Relaxed structures from a DFT study of the reaction Sb2(g) → Sb2* (adsorption of a growth species) on clean Ge(001)-2×1

They can include metastable forms and reference structures, such as a clean host or a free molecule. Learned potentials proposed many of the starting structures, and made any amorphous part.

A slab (Ge112H32Sb2), relaxed in r2SCAN+rVV10 with the first 64 atoms held:
146
Lattice="16.001 0 0 0 16.001 0 0 0 25" pbc="T T F"
H 2 0.829 6
H 6 0.829 6
H 10.001 0.829 6
H 14.001 0.829 6
H 2 3.171 6
H 6 3.171 6
H 10.001 3.171 6
H 14.001 3.171 6
H 2 4.829 6
H 6 4.829 6
H 10.001 4.829 6
H 14.001 4.829 6
H 2 7.171 6
H 6 7.171 6
H 10.001 7.171 6
H 14.001 7.171 6
H 2 8.83 6
H 6 8.83 6
H 10.001 8.83 6
H 14.001 8.83 6
H 2 11.172 6
H 6 11.172 6
H 10.001 11.172 6
H 14.001 11.172 6
H 2 12.83 6
H 6 12.83 6
H 10.001 12.83 6
H 14.001 12.83 6
H 2 15.172 6
H 6 15.172 6
H 10.001 15.172 6
H 14.001 15.172 6
Ge 2 2 7
Ge 6 2 7
Ge 10.001 2 7
Ge 14.001 2 7
Ge 2 6 7
Ge 6 6 7
Ge 10.001 6 7
Ge 14.001 6 7
Ge 2 10.001 7
Ge 6 10.001 7
Ge 10.001 10.001 7
Ge 14.001 10.001 7
Ge 2 14.001 7
Ge 6 14.001 7
Ge 10.001 14.001 7
Ge 14.001 14.001 7
Ge 0 2 8.414
Ge 4 2 8.414
Ge 8.001 2 8.414
Ge 12.001 2 8.414
Ge 0 6 8.414
Ge 4 6 8.414
Ge 8.001 6 8.414
Ge 12.001 6 8.414
Ge 0 10.001 8.414
Ge 4 10.001 8.414
Ge 8.001 10.001 8.414
Ge 12.001 10.001 8.414
Ge 0 14.001 8.414
Ge 4 14.001 8.414
Ge 8.001 14.001 8.414
Ge 12.001 14.001 8.414
Ge 4.022 -0.001 9.829
Ge 7.95 0 9.829
Ge 12.014 0.001 9.822
Ge 15.944 0 9.823
Ge 4.057 4 9.823
Ge 7.987 3.999 9.822
Ge 12.052 4 9.829
Ge 15.979 4.002 9.829
Ge 4.011 7.996 9.823
Ge 7.956 7.994 9.823
Ge 12.015 7.991 9.82
Ge 15.943 7.995 9.821
Ge 4.058 12.006 9.82
Ge 7.986 12.01 9.82
Ge 12.045 12.007 9.823
Ge 15.989 12.005 9.822
Ge 1.974 0.002 11.146
Ge 2.027 4.001 11.145
Ge 1.97 8 11.147
Ge 2.03 12.004 11.146
Ge 10.02 4.01 11.157
Ge 9.984 7.971 11.152
Ge 10.017 12.031 11.151
Ge 9.981 15.992 11.159
Ge 13.972 0.008 11.323
Ge 6.03 3.992 11.323
Ge 14.018 4.007 11.339
Ge 5.978 7.99 11.311
Ge 13.978 7.98 11.32
Ge 6.024 12.021 11.32
Ge 14.023 12.011 11.311
Ge 5.984 15.994 11.339
Ge 2 2.002 12.535
Ge 10.001 2.001 12.528
Ge 1.995 5.999 12.537
Ge 2 10.002 12.534
Ge 10 10.001 12.464
Ge 2.005 14.004 12.536
Ge 10.023 5.989 12.572
Ge 9.978 14.012 12.572
Ge 5.96 10 12.742
Ge 14.04 10.001 12.741
Ge 5.999 1.999 12.796
Ge 14.002 2.001 12.795
Ge 5.98 5.994 12.782
Ge 13.98 5.997 12.821
Ge 6.021 14.004 12.821
Ge 14.021 14.006 12.782
Ge 8.082 10.013 13.971
Ge 11.919 9.988 13.971
Ge 0.089 1.87 14.133
Ge 8.092 1.855 14.13
Ge 3.91 2.127 14.133
Ge 11.909 2.146 14.129
Ge 3.905 5.866 14.134
Ge 8.067 5.995 14.135
Ge 0.082 6.128 14.132
Ge 0.089 9.869 14.128
Ge 3.91 10.129 14.128
Ge 3.917 13.87 14.132
Ge 11.935 14.005 14.136
Ge 0.096 14.131 14.132
Ge 11.887 5.866 14.177
Ge 8.114 14.133 14.178
Ge 0.989 4 14.92
Ge 3.012 7.999 14.916
Ge 0.988 11.998 14.918
Ge 3.011 15.997 14.919
Ge 10.952 0.067 14.966
Ge 9.05 3.932 14.969
Ge 11.288 8.021 15.224
Ge 8.804 8.071 15.217
Ge 11.197 11.93 15.218
Ge 8.713 11.979 15.225
Ge 0.623 0.001 15.747
Ge 3.377 3.996 15.749
Ge 0.621 7.998 15.744
Ge 3.38 12 15.746
Ge 8.574 0.013 15.783
Ge 11.43 3.987 15.786
Sb 10.019 8.568 17.549
Sb 9.983 11.429 17.55

A slab (Ge112H32Sb2), relaxed in r2SCAN+rVV10 with the first 64 atoms held:
146
Lattice="16.001 0 0 0 16.001 0 0 0 25" pbc="T T F"
H 2 0.829 6
H 6 0.829 6
H 10.001 0.829 6
H 14.001 0.829 6
H 2 3.171 6
H 6 3.171 6
H 10.001 3.171 6
H 14.001 3.171 6
H 2 4.829 6
H 6 4.829 6
H 10.001 4.829 6
H 14.001 4.829 6
H 2 7.171 6
H 6 7.171 6
H 10.001 7.171 6
H 14.001 7.171 6
H 2 8.83 6
H 6 8.83 6
H 10.001 8.83 6
H 14.001 8.83 6
H 2 11.172 6
H 6 11.172 6
H 10.001 11.172 6
H 14.001 11.172 6
H 2 12.83 6
H 6 12.83 6
H 10.001 12.83 6
H 14.001 12.83 6
H 2 15.172 6
H 6 15.172 6
H 10.001 15.172 6
H 14.001 15.172 6
Ge 2 2 7
Ge 6 2 7
Ge 10.001 2 7
Ge 14.001 2 7
Ge 2 6 7
Ge 6 6 7
Ge 10.001 6 7
Ge 14.001 6 7
Ge 2 10.001 7
Ge 6 10.001 7
Ge 10.001 10.001 7
Ge 14.001 10.001 7
Ge 2 14.001 7
Ge 6 14.001 7
Ge 10.001 14.001 7
Ge 14.001 14.001 7
Ge 0 2 8.414
Ge 4 2 8.414
Ge 8.001 2 8.414
Ge 12.001 2 8.414
Ge 0 6 8.414
Ge 4 6 8.414
Ge 8.001 6 8.414
Ge 12.001 6 8.414
Ge 0 10.001 8.414
Ge 4 10.001 8.414
Ge 8.001 10.001 8.414
Ge 12.001 10.001 8.414
Ge 0 14.001 8.414
Ge 4 14.001 8.414
Ge 8.001 14.001 8.414
Ge 12.001 14.001 8.414
Ge 4.064 4.002 9.829
Ge 8 4.01 9.846
Ge 15.973 4.003 9.835
Ge 4.002 7.992 9.813
Ge 7.933 7.986 9.804
Ge 12.032 7.983 9.806
Ge 15.951 7.991 9.811
Ge 4.051 12.011 9.811
Ge 7.97 12.019 9.806
Ge 12.069 12.015 9.803
Ge 15.999 12.01 9.813
Ge 4.028 15.998 9.835
Ge 12.001 15.991 9.847
Ge 15.937 15.999 9.83
Ge 12.039 4.01 9.851
Ge 7.963 15.991 9.851
Ge 1.973 0.004 11.145
Ge 2.027 3.999 11.144
Ge 9.977 7.929 11.085
Ge 1.969 7.999 11.146
Ge 2.032 12.004 11.146
Ge 10.025 12.073 11.085
Ge 10.022 4.042 11.231
Ge 9.979 15.96 11.232
Ge 13.964 0.002 11.344
Ge 6.037 3.998 11.344
Ge 5.961 7.978 11.295
Ge 13.993 7.968 11.303
Ge 6.008 12.032 11.303
Ge 14.04 12.023 11.295
Ge 14.011 4.011 11.356
Ge 5.991 15.99 11.356
Ge 10.001 10.001 12.257
Ge 2 2.002 12.537
Ge 1.995 5.998 12.534
Ge 2 10.002 12.533
Ge 2.005 14.005 12.534
Ge 10.001 2.001 12.566
Ge 10.014 6.066 12.666
Ge 5.946 10.001 12.683
Ge 14.055 10 12.683
Ge 9.988 13.935 12.667
Ge 6.005 1.998 12.81
Ge 13.996 2.002 12.81
Ge 5.991 6.008 12.804
Ge 13.976 6.009 12.838
Ge 6.026 13.991 12.838
Ge 14.01 13.992 12.805
Ge 8.123 10.014 13.763
Ge 11.879 9.987 13.764
Ge 0.09 1.872 14.136
Ge 3.91 2.126 14.136
Ge 3.902 5.868 14.132
Ge 0.087 6.131 14.131
Ge 0.077 9.873 14.119
Ge 3.922 10.125 14.118
Ge 3.913 13.867 14.131
Ge 0.099 14.13 14.131
Ge 8.093 1.865 14.159
Ge 11.908 2.135 14.159
Ge 8.036 6.103 14.238
Ge 11.967 13.897 14.24
Ge 11.911 5.975 14.264
Ge 8.09 14.026 14.265
Ge 0.989 4.002 14.923
Ge 3.013 8.002 14.913
Ge 0.986 11.995 14.914
Ge 3.012 15.995 14.922
Ge 10.976 0.016 14.976
Ge 9.026 3.983 14.976
Ge 8.79 8.25 15.31
Ge 11.293 8.189 15.304
Ge 8.709 11.812 15.304
Ge 11.212 11.75 15.313
Ge 0.624 -0.002 15.746
Ge 3.378 3.998 15.749
Ge 0.62 8.005 15.738
Ge 3.381 11.992 15.737
Ge 11.398 4.012 15.775
Ge 8.604 15.989 15.772
Sb 8.562 10.013 17.407
Sb 11.436 9.986 17.41

A slab (Ge112H32Sb2), relaxed in r2SCAN+rVV10 with the first 64 atoms held:
146
Lattice="16.001 0 0 0 16.001 0 0 0 25" pbc="T T F"
H 2 0.829 6
H 6 0.829 6
H 10.001 0.829 6
H 14.001 0.829 6
H 2 3.171 6
H 6 3.171 6
H 10.001 3.171 6
H 14.001 3.171 6
H 2 4.829 6
H 6 4.829 6
H 10.001 4.829 6
H 14.001 4.829 6
H 2 7.171 6
H 6 7.171 6
H 10.001 7.171 6
H 14.001 7.171 6
H 2 8.83 6
H 6 8.83 6
H 10.001 8.83 6
H 14.001 8.83 6
H 2 11.172 6
H 6 11.172 6
H 10.001 11.172 6
H 14.001 11.172 6
H 2 12.83 6
H 6 12.83 6
H 10.001 12.83 6
H 14.001 12.83 6
H 2 15.172 6
H 6 15.172 6
H 10.001 15.172 6
H 14.001 15.172 6
Ge 2 2 7
Ge 6 2 7
Ge 10.001 2 7
Ge 14.001 2 7
Ge 2 6 7
Ge 6 6 7
Ge 10.001 6 7
Ge 14.001 6 7
Ge 2 10.001 7
Ge 6 10.001 7
Ge 10.001 10.001 7
Ge 14.001 10.001 7
Ge 2 14.001 7
Ge 6 14.001 7
Ge 10.001 14.001 7
Ge 14.001 14.001 7
Ge 0 2 8.414
Ge 4 2 8.414
Ge 8.001 2 8.414
Ge 12.001 2 8.414
Ge 0 6 8.414
Ge 4 6 8.414
Ge 8.001 6 8.414
Ge 12.001 6 8.414
Ge 0 10.001 8.414
Ge 4 10.001 8.414
Ge 8.001 10.001 8.414
Ge 12.001 10.001 8.414
Ge 0 14.001 8.414
Ge 4 14.001 8.414
Ge 8.001 14.001 8.414
Ge 12.001 14.001 8.414
Ge 12.046 -0.001 9.835
Ge 7.942 4.011 9.848
Ge 12.017 4.009 9.838
Ge 15.956 4.002 9.835
Ge 0.002 7.99 9.807
Ge 4.081 7.986 9.81
Ge 7.953 7.983 9.807
Ge 12.04 7.989 9.8
Ge 4.048 12.018 9.807
Ge 7.92 12.016 9.809
Ge 12.001 12.011 9.807
Ge 15.963 12.013 9.8
Ge 4.058 15.99 9.848
Ge 15.986 15.992 9.838
Ge 4.004 4.008 9.851
Ge 7.998 15.994 9.852
Ge 2.058 7.944 11.11
Ge 9.993 7.978 11.096
Ge 2.008 12.023 11.097
Ge 9.944 12.057 11.109
Ge 1.962 4.029 11.207
Ge 9.981 4.02 11.187
Ge 2.02 15.981 11.188
Ge 10.04 15.972 11.207
Ge 14.017 0.002 11.335
Ge 13.986 3.998 11.335
Ge 6.026 7.997 11.345
Ge 14.017 7.956 11.255
Ge 5.975 12.005 11.345
Ge 13.986 12.046 11.255
Ge 5.968 4.013 11.367
Ge 6.033 15.989 11.367
Ge 2.083 9.993 12.37
Ge 9.916 10.009 12.367
Ge 1.999 1.992 12.556
Ge 10.002 2.009 12.559
Ge 1.954 6.035 12.626
Ge 10.033 6.054 12.59
Ge 14.001 10.001 12.574
Ge 1.97 13.947 12.591
Ge 10.048 13.964 12.625
Ge 6 2 12.822
Ge 14.002 2 12.797
Ge 14.063 6.005 12.795
Ge 6.001 10.001 12.805
Ge 13.94 13.996 12.796
Ge 5.972 6.021 12.851
Ge 6.031 13.98 12.85
Ge 0.124 9.968 13.738
Ge 11.875 10.033 13.735
Ge 11.925 1.834 14.143
Ge 0.077 2.165 14.142
Ge 3.868 9.828 14.101
Ge 8.133 10.174 14.101
Ge 3.901 1.901 14.16
Ge 8.098 2.101 14.161
Ge 8.102 5.871 14.182
Ge 0.076 6.009 14.236
Ge 12.005 6.057 14.154
Ge 3.871 6.204 14.214
Ge 8.132 13.799 14.212
Ge 15.998 13.942 14.158
Ge 11.925 13.991 14.235
Ge 3.901 14.131 14.183
Ge 2.983 4.047 14.924
Ge 8.958 8.04 14.936
Ge 3.044 11.962 14.935
Ge 9.018 15.957 14.922
Ge 0.983 0.046 14.971
Ge 11.02 3.952 14.97
Ge 0.656 8.202 15.332
Ge 11.469 8.203 15.307
Ge 0.533 11.797 15.31
Ge 11.346 11.797 15.329
Ge 0.609 4.044 15.746
Ge 11.39 15.957 15.745
Ge 3.371 0.021 15.772
Ge 8.632 3.981 15.771
Ge 3.25 8.092 15.839
Ge 8.752 11.911 15.837
Sb 12.535 10.02 17.146
Sb 15.471 9.979 17.15

A slab (Ge112H32Sb2), relaxed in r2SCAN+rVV10 with the first 64 atoms held:
146
Lattice="16.001 0 0 0 16.001 0 0 0 25" pbc="T T F"
H 2 0.829 6
H 6 0.829 6
H 10.001 0.829 6
H 14.001 0.829 6
H 2 3.171 6
H 6 3.171 6
H 10.001 3.171 6
H 14.001 3.171 6
H 2 4.829 6
H 6 4.829 6
H 10.001 4.829 6
H 14.001 4.829 6
H 2 7.171 6
H 6 7.171 6
H 10.001 7.171 6
H 14.001 7.171 6
H 2 8.83 6
H 6 8.83 6
H 10.001 8.83 6
H 14.001 8.83 6
H 2 11.172 6
H 6 11.172 6
H 10.001 11.172 6
H 14.001 11.172 6
H 2 12.83 6
H 6 12.83 6
H 10.001 12.83 6
H 14.001 12.83 6
H 2 15.172 6
H 6 15.172 6
H 10.001 15.172 6
H 14.001 15.172 6
Ge 2 2 7
Ge 6 2 7
Ge 10.001 2 7
Ge 14.001 2 7
Ge 2 6 7
Ge 6 6 7
Ge 10.001 6 7
Ge 14.001 6 7
Ge 2 10.001 7
Ge 6 10.001 7
Ge 10.001 10.001 7
Ge 14.001 10.001 7
Ge 2 14.001 7
Ge 6 14.001 7
Ge 10.001 14.001 7
Ge 14.001 14.001 7
Ge 0 2 8.414
Ge 4 2 8.414
Ge 8.001 2 8.414
Ge 12.001 2 8.414
Ge 0 6 8.414
Ge 4 6 8.414
Ge 8.001 6 8.414
Ge 12.001 6 8.414
Ge 0 10.001 8.414
Ge 4 10.001 8.414
Ge 8.001 10.001 8.414
Ge 12.001 10.001 8.414
Ge 0 14.001 8.414
Ge 4 14.001 8.414
Ge 8.001 14.001 8.414
Ge 12.001 14.001 8.414
Ge 7.942 0 9.832
Ge 12.003 0 9.833
Ge 15.931 -0.001 9.827
Ge 4.055 3.999 9.821
Ge 7.981 4.004 9.825
Ge 12.055 4.003 9.829
Ge 15.981 4 9.825
Ge 4.01 7.998 9.82
Ge 7.946 8 9.819
Ge 12.035 7.992 9.81
Ge 15.942 8.001 9.825
Ge 4.06 12.006 9.816
Ge 7.993 12 9.828
Ge 12.071 12.006 9.817
Ge 15.991 12.002 9.826
Ge 4.015 15.999 9.83
Ge 2.025 4 11.144
Ge 1.97 8.004 11.149
Ge 9.997 7.996 11.112
Ge 2.036 12.003 11.145
Ge 10.051 12.032 11.139
Ge 1.963 15.998 11.145
Ge 10.021 4.002 11.156
Ge 9.964 15.983 11.173
Ge 6.021 3.988 11.325
Ge 14.023 3.995 11.333
Ge 5.971 7.999 11.312
Ge 13.976 8.005 11.332
Ge 6.019 12.021 11.314
Ge 14.033 12.009 11.327
Ge 5.974 15.987 11.339
Ge 13.962 15.994 11.336
Ge 1.992 1.999 12.532
Ge 9.996 2.006 12.546
Ge 1.991 6 12.534
Ge 9.979 6.024 12.533
Ge 2.01 10.004 12.54
Ge 10.04 9.993 12.459
Ge 1.993 13.999 12.541
Ge 9.955 13.993 12.58
Ge 5.975 10.009 12.741
Ge 5.989 1.993 12.793
Ge 13.989 1.995 12.798
Ge 5.962 5.996 12.769
Ge 14.001 6 12.788
Ge 14.004 10.011 12.789
Ge 6.019 13.995 12.818
Ge 13.969 13.996 12.807
Ge 8.12 10.043 13.921
Ge 8.069 1.827 14.138
Ge 0.08 1.867 14.129
Ge 3.902 2.124 14.128
Ge 11.902 2.109 14.143
Ge 3.897 5.869 14.132
Ge 11.901 5.854 14.12
Ge 8.041 6.029 14.11
Ge 0.083 6.13 14.134
Ge 0.093 9.88 14.126
Ge 3.928 10.135 14.136
Ge 11.91 10.204 14.112
Ge 3.917 13.869 14.126
Ge 0.072 14.127 14.13
Ge 11.88 13.839 14.159
Ge 8.096 14.031 14.18
Ge 8.992 3.934 14.948
Ge 0.98 3.996 14.916
Ge 3.022 8.009 14.919
Ge 11.15 8.037 14.898
Ge 0.99 12.007 14.929
Ge 3.007 15.992 14.915
Ge 10.983 15.974 14.912
Ge 8.665 8.106 15.305
Ge 8.745 11.928 15.337
Ge 3.372 3.995 15.745
Ge 0.625 8.008 15.741
Ge 3.396 12.005 15.749
Ge 0.617 15.997 15.742
Ge 8.606 15.955 15.737
Ge 11.386 3.993 15.752
Ge 11.326 11.986 15.806
Sb 7.494 11.322 17.591
Sb 7.619 8.67 17.672

A slab (Ge112H32Sb2), relaxed in r2SCAN+rVV10 with the first 64 atoms held:
146
Lattice="16.001 0 0 0 16.001 0 0 0 25" pbc="T T F"
H 2 0.829 6
H 6 0.829 6
H 10.001 0.829 6
H 14.001 0.829 6
H 2 3.171 6
H 6 3.171 6
H 10.001 3.171 6
H 14.001 3.171 6
H 2 4.829 6
H 6 4.829 6
H 10.001 4.829 6
H 14.001 4.829 6
H 2 7.171 6
H 6 7.171 6
H 10.001 7.171 6
H 14.001 7.171 6
H 2 8.83 6
H 6 8.83 6
H 10.001 8.83 6
H 14.001 8.83 6
H 2 11.172 6
H 6 11.172 6
H 10.001 11.172 6
H 14.001 11.172 6
H 2 12.83 6
H 6 12.83 6
H 10.001 12.83 6
H 14.001 12.83 6
H 2 15.172 6
H 6 15.172 6
H 10.001 15.172 6
H 14.001 15.172 6
Ge 2 2 7
Ge 6 2 7
Ge 10.001 2 7
Ge 14.001 2 7
Ge 2 6 7
Ge 6 6 7
Ge 10.001 6 7
Ge 14.001 6 7
Ge 2 10.001 7
Ge 6 10.001 7
Ge 10.001 10.001 7
Ge 14.001 10.001 7
Ge 2 14.001 7
Ge 6 14.001 7
Ge 10.001 14.001 7
Ge 14.001 14.001 7
Ge 0 2 8.414
Ge 4 2 8.414
Ge 8.001 2 8.414
Ge 12.001 2 8.414
Ge 0 6 8.414
Ge 4 6 8.414
Ge 8.001 6 8.414
Ge 12.001 6 8.414
Ge 0 10.001 8.414
Ge 4 10.001 8.414
Ge 8.001 10.001 8.414
Ge 12.001 10.001 8.414
Ge 0 14.001 8.414
Ge 4 14.001 8.414
Ge 8.001 14.001 8.414
Ge 12.001 14.001 8.414
Ge 7.998 0.001 9.833
Ge 12.059 -0.001 9.832
Ge 15.987 -0.002 9.83
Ge 4.02 4 9.825
Ge 7.946 4.004 9.829
Ge 12.02 4.003 9.825
Ge 15.947 3.999 9.821
Ge 4.059 8.001 9.825
Ge 7.965 7.992 9.809
Ge 12.056 8 9.818
Ge 15.992 7.998 9.819
Ge 4.011 12.001 9.826
Ge 7.929 12.007 9.816
Ge 12.009 12 9.827
Ge 15.942 12.006 9.816
Ge 4.07 15.999 9.828
Ge 1.975 3.999 11.145
Ge 2.03 8.005 11.15
Ge 10.004 7.999 11.11
Ge 1.965 12.002 11.146
Ge 9.951 12.034 11.135
Ge 2.037 15.999 11.146
Ge 9.98 4.003 11.158
Ge 10.037 15.985 11.173
Ge 5.978 3.994 11.334
Ge 13.981 3.988 11.324
Ge 6.026 8.005 11.333
Ge 14.031 7.999 11.311
Ge 5.968 12.008 11.328
Ge 13.983 12.02 11.314
Ge 6.04 15.992 11.338
Ge 14.028 15.987 11.338
Ge 2.008 2 12.536
Ge 10.004 2.006 12.548
Ge 2.009 6 12.531
Ge 10.023 6.028 12.533
Ge 1.991 10.005 12.543
Ge 9.962 9.997 12.455
Ge 2.007 14 12.54
Ge 10.046 13.994 12.577
Ge 14.027 10.008 12.74
Ge 6.011 1.994 12.797
Ge 14.012 1.992 12.791
Ge 6 5.999 12.791
Ge 14.042 5.995 12.769
Ge 5.999 10.01 12.79
Ge 6.033 13.994 12.81
Ge 13.983 13.996 12.817
Ge 11.881 10.044 13.916
Ge 11.933 1.827 14.138
Ge 3.922 1.868 14.132
Ge 0.097 2.122 14.129
Ge 8.098 2.101 14.144
Ge 8.102 5.848 14.121
Ge 0.105 5.868 14.131
Ge 11.962 6.029 14.106
Ge 3.915 6.131 14.133
Ge 3.909 9.882 14.129
Ge 0.07 10.134 14.138
Ge 8.096 10.197 14.11
Ge 0.084 13.867 14.127
Ge 3.926 14.129 14.131
Ge 8.123 13.831 14.161
Ge 11.905 14.032 14.176
Ge 11.011 3.935 14.946
Ge 3.02 3.997 14.917
Ge 0.978 8.007 14.921
Ge 8.857 8.03 14.897
Ge 3.009 12.007 14.932
Ge 0.992 15.99 14.917
Ge 9.019 15.967 14.914
Ge 11.345 8.106 15.303
Ge 11.266 11.929 15.339
Ge 0.628 3.994 15.746
Ge 3.375 8.008 15.743
Ge 3.383 15.998 15.744
Ge 11.397 15.954 15.735
Ge 8.617 3.986 15.752
Ge 0.601 12.003 15.751
Ge 8.685 11.978 15.807
Sb 12.601 11.324 17.545
Sb 12.462 8.672 17.636

A slab (Ge112H32Sb2), relaxed in r2SCAN+rVV10 with the first 64 atoms held:
146
Lattice="16.001 0 0 0 16.001 0 0 0 25" pbc="T T F"
H 2 0.829 6
H 6 0.829 6
H 10.001 0.829 6
H 14.001 0.829 6
H 2 3.171 6
H 6 3.171 6
H 10.001 3.171 6
H 14.001 3.171 6
H 2 4.829 6
H 6 4.829 6
H 10.001 4.829 6
H 14.001 4.829 6
H 2 7.171 6
H 6 7.171 6
H 10.001 7.171 6
H 14.001 7.171 6
H 2 8.83 6
H 6 8.83 6
H 10.001 8.83 6
H 14.001 8.83 6
H 2 11.172 6
H 6 11.172 6
H 10.001 11.172 6
H 14.001 11.172 6
H 2 12.83 6
H 6 12.83 6
H 10.001 12.83 6
H 14.001 12.83 6
H 2 15.172 6
H 6 15.172 6
H 10.001 15.172 6
H 14.001 15.172 6
Ge 2 2 7
Ge 6 2 7
Ge 10.001 2 7
Ge 14.001 2 7
Ge 2 6 7
Ge 6 6 7
Ge 10.001 6 7
Ge 14.001 6 7
Ge 2 10.001 7
Ge 6 10.001 7
Ge 10.001 10.001 7
Ge 14.001 10.001 7
Ge 2 14.001 7
Ge 6 14.001 7
Ge 10.001 14.001 7
Ge 14.001 14.001 7
Ge 0 2 8.414
Ge 4 2 8.414
Ge 8.001 2 8.414
Ge 12.001 2 8.414
Ge 0 6 8.414
Ge 4 6 8.414
Ge 8.001 6 8.414
Ge 12.001 6 8.414
Ge 0 10.001 8.414
Ge 4 10.001 8.414
Ge 8.001 10.001 8.414
Ge 12.001 10.001 8.414
Ge 0 14.001 8.414
Ge 4 14.001 8.414
Ge 8.001 14.001 8.414
Ge 12.001 14.001 8.414
Ge 4.045 0.006 9.814
Ge 7.988 0.002 9.821
Ge 12.055 0.001 9.827
Ge 4.02 4.004 9.834
Ge 7.947 4.002 9.835
Ge 12 4 9.836
Ge 15.936 3.998 9.822
Ge 4.056 7.995 9.816
Ge 7.987 7.996 9.815
Ge 12.069 7.993 9.815
Ge 15.989 7.998 9.82
Ge 4.012 12.002 9.822
Ge 7.969 12 9.829
Ge 12.029 12.007 9.819
Ge 15.939 12.003 9.824
Ge 15.971 15.999 9.83
Ge 2.019 0.003 11.142
Ge 1.966 4.002 11.144
Ge 2.032 7.999 11.143
Ge 10.03 7.963 11.124
Ge 1.97 11.999 11.148
Ge 10.024 0.004 11.154
Ge 9.963 4.023 11.189
Ge 10.003 12.013 11.163
Ge 6.014 0.033 11.301
Ge 5.983 4.025 11.347
Ge 13.969 3.991 11.324
Ge 6.022 7.981 11.309
Ge 14.037 7.987 11.319
Ge 5.985 12.004 11.307
Ge 13.976 12.002 11.335
Ge 14.013 15.987 11.346
Ge 1.994 2.001 12.533
Ge 1.998 6.002 12.536
Ge 2.011 9.997 12.536
Ge 10.135 9.972 12.458
Ge 1.982 14.004 12.531
Ge 10.022 14.016 12.549
Ge 10.005 1.995 12.551
Ge 9.969 6.021 12.589
Ge 5.96 9.992 12.742
Ge 5.935 14.029 12.73
Ge 5.993 2.015 12.793
Ge 13.992 1.994 12.795
Ge 6.022 6.022 12.834
Ge 13.993 5.985 12.78
Ge 14.009 9.987 12.769
Ge 13.963 13.991 12.826
Ge 8.149 9.855 13.878
Ge 8.019 14.11 14.036
Ge 3.905 1.88 14.127
Ge 0.08 2.126 14.128
Ge 8.075 2.205 14.139
Ge 0.078 5.865 14.123
Ge 3.911 6.139 14.132
Ge 11.924 6.128 14.129
Ge 11.933 9.791 14.106
Ge 3.92 9.866 14.145
Ge 0.089 10.119 14.116
Ge 0.073 13.866 14.131
Ge 3.892 14.142 14.125
Ge 11.912 1.866 14.154
Ge 8.108 5.96 14.208
Ge 11.865 14.096 14.192
Ge 3.007 4.01 14.915
Ge 11.007 4.006 14.904
Ge 0.98 7.992 14.918
Ge 3.018 12.002 14.91
Ge 0.978 15.997 14.915
Ge 9.032 0.129 14.965
Ge 8.825 12.028 15.022
Ge 11.316 11.889 15.221
Ge 9.003 8.001 15.349
Ge 3.371 0.01 15.744
Ge 0.618 3.999 15.739
Ge 0.626 11.989 15.734
Ge 11.408 -0.001 15.786
Ge 8.634 4.042 15.759
Ge 3.375 7.996 15.757
Ge 11.505 7.985 15.783
Sb 7.872 9.889 16.821
Sb 9.857 11.834 17.489
